Relaxed crystal structures

YRhIrSi2 (P4/nmm), relaxed in r2SCAN:
{"group": "P4/nmm", "origin": 2, "cell": {"a": 4.111, "c": 9.779}, "sites": [["Y", "2c", 0.25, 0.25, 0.2552], ["Rh", "2a", 0.75, 0.25, 0], ["Ir", "2c", 0.25, 0.25, 0.6298], ["Si", "2b", 0.75, 0.25, 0.5], ["Si", "2c", 0.25, 0.25, 0.8714]]}

YNiPtSi2 (P4/nmm), relaxed in r2SCAN:
{"group": "P4/nmm", "origin": 2, "cell": {"a": 4.046, "c": 9.833}, "sites": [["Y", "2c", 0.25, 0.25, 0.236], ["Ni", "2a", 0.75, 0.25, 0], ["Pt", "2c", 0.25, 0.25, 0.634], ["Si", "2b", 0.75, 0.25, 0.5], ["Si", "2c", 0.25, 0.25, 0.8828]]}

YRhPtSi2 (P4/nmm), relaxed in PBE:
{"group": "P4/nmm", "origin": 2, "cell": {"a": 4.133, "c": 9.947}, "sites": [["Y", "2c", 0.25, 0.25, 0.2522], ["Rh", "2a", 0.75, 0.25, 0], ["Pt", "2c", 0.25, 0.25, 0.6293], ["Si", "2b", 0.75, 0.25, 0.5], ["Si", "2c", 0.25, 0.25, 0.8733]]}
